Relaxed structures: P63/mmc C(0001) on Pnma BaCO3(100)

19 cells of C(0001) on 2 of BaCO3(100), with [17-80] along [011]; the film is strained by −0.6% and −3.8% in the plane and −0.2% along its normal. The learned potential PET-MAD placed the film on the substrate, for up to three pairs of terminations. DFT then relaxed up to 6 Å on each side of the interface, with the rest of the substrate held and the rest of the film rigid, and the same atoms of each slab alone.

The strained slab of P63/mmc C(0001) alone (C152), relaxed in r2SCAN+rVV10:
152
Lattice="5.3228 8.9186 0 -5.3228 8.9186 0 0 0 24" pbc="T T F"
C -0.402 2.138 6.873
C 1.839 3.083 6.901
C 0.444 3.242 6.919
C 1.284 10.269 6.93
C -1.525 10.583 6.9
C -2.92 10.738 6.887
C 3.526 11.213 6.869
C 0.717 11.531 6.874
C -0.677 11.685 6.881
C 0.161 0.88 6.996
C -3.766 9.643 7.023
C 2.678 10.113 6.951
C 2.959 12.472 6.956
C 1.564 12.63 6.978
C -1.244 12.938 7.028
C -0.124 4.488 7.11
C -1.52 4.642 7.138
C 0.439 9.179 7.104
C -0.957 9.334 7.074
C -2.639 13.095 7.056
C -3.199 8.401 7.241
C 4.639 8.713 7.19
C 3.244 8.87 7.161
C 0.996 13.872 7.194
C -0.399 14.025 7.221
C 2.118 5.419 7.272
C 0.725 5.574 7.295
C -2.083 5.889 7.334
C 2.399 7.779 7.332
C 1.004 7.934 7.312
C -1.804 8.249 7.268
C -3.477 6.043 7.35
C 2.965 6.517 7.381
C 0.157 6.833 7.389
C -1.237 6.992 7.387
C -4.044 7.304 7.372
C -0.963 15.28 7.374
C -0.115 16.383 7.361
C 1.113 1.939 10.341
C -2.815 10.704 10.35
C 3.629 11.176 10.33
C 2.235 11.33 10.328
C -0.575 11.646 10.332
C -1.968 11.805 10.337
C 0.264 0.846 10.446
C 0.547 3.198 10.356
C -0.847 3.357 10.369
C 4.192 9.92 10.426
C 1.386 10.233 10.39
C -0.008 10.387 10.375
C 1.666 12.586 10.4
C 0.272 12.743 10.418
C 1.392 4.293 10.479
C -1.416 4.604 10.521
C -2.81 4.758 10.544
C -0.857 9.298 10.511
C -2.252 9.452 10.489
C -2.537 13.057 10.457
C 0.825 5.54 10.645
C -3.096 8.361 10.637
C -4.49 8.519 10.617
C 3.347 8.83 10.576
C 1.952 8.985 10.554
C -0.294 13.99 10.587
C -1.688 14.145 10.608
C -0.569 5.695 10.662
C -3.376 6.008 10.691
C 3.068 6.48 10.72
C 1.674 6.636 10.724
C -1.134 6.953 10.729
C -2.529 7.106 10.726
C 3.915 7.579 10.707
C 1.106 7.894 10.685
C -0.288 8.051 10.669
C 0.553 15.083 10.703
C -0.013 16.342 10.717
C 0.257 0.796 13.916
C -0.311 2.051 13.916
C 0.537 3.143 13.916
C -0.031 4.398 13.916
C -1.424 4.552 13.916
C 2.21 5.337 13.916
C 0.817 5.49 13.916
C -1.992 5.806 13.916
C -3.385 5.96 13.916
C 3.058 6.429 13.916
C 0.249 6.745 13.916
C -1.144 6.899 13.916
C -3.953 7.215 13.916
C 2.49 7.684 13.916
C 1.097 7.838 13.916
C -1.712 8.153 13.916
C -3.105 8.307 13.916
C 4.732 8.623 13.916
C 3.338 8.776 13.916
C 0.529 9.092 13.916
C -0.864 9.246 13.916
C -3.673 9.562 13.916
C 2.771 10.031 13.916
C 1.377 10.184 13.916
C -1.431 10.5 13.916
C -2.825 10.654 13.916
C 3.618 11.123 13.916
C 0.81 11.439 13.916
C -0.584 11.593 13.916
C -3.393 11.909 13.916
C 3.051 12.378 13.916
C 1.657 12.531 13.916
C -1.151 12.847 13.916
C -2.545 13.001 13.916
C 1.09 13.786 13.916
C -0.304 13.94 13.916
C -0.871 15.194 13.916
C -0.023 16.287 13.916
C 0.272 0.801 17.477
C 1.12 1.893 17.477
C 0.552 3.148 17.477
C -0.841 3.302 17.477
C 1.401 4.24 17.477
C -1.409 4.556 17.477
C -2.802 4.71 17.477
C 0.833 5.495 17.477
C -0.56 5.649 17.477
C -3.37 5.965 17.477
C 3.074 6.434 17.477
C 1.681 6.588 17.477
C -1.129 6.903 17.477
C -2.521 7.057 17.477
C 3.922 7.526 17.477
C 1.113 7.842 17.477
C -0.28 7.996 17.477
C -3.09 8.312 17.477
C -4.482 8.465 17.477
C 3.354 8.781 17.477
C 1.961 8.934 17.477
C -0.848 9.25 17.477
C -2.241 9.404 17.477
C 4.202 9.873 17.477
C 1.393 10.189 17.477
C 0 10.343 17.477
C -2.809 10.659 17.477
C 3.634 11.128 17.477
C 2.241 11.281 17.477
C -0.568 11.597 17.477
C -1.961 11.751 17.477
C 1.673 12.536 17.477
C 0.28 12.69 17.477
C -2.529 13.006 17.477
C -0.288 13.944 17.477
C -1.681 14.098 17.477
C 0.56 15.037 17.477
C -0.008 16.291 17.477
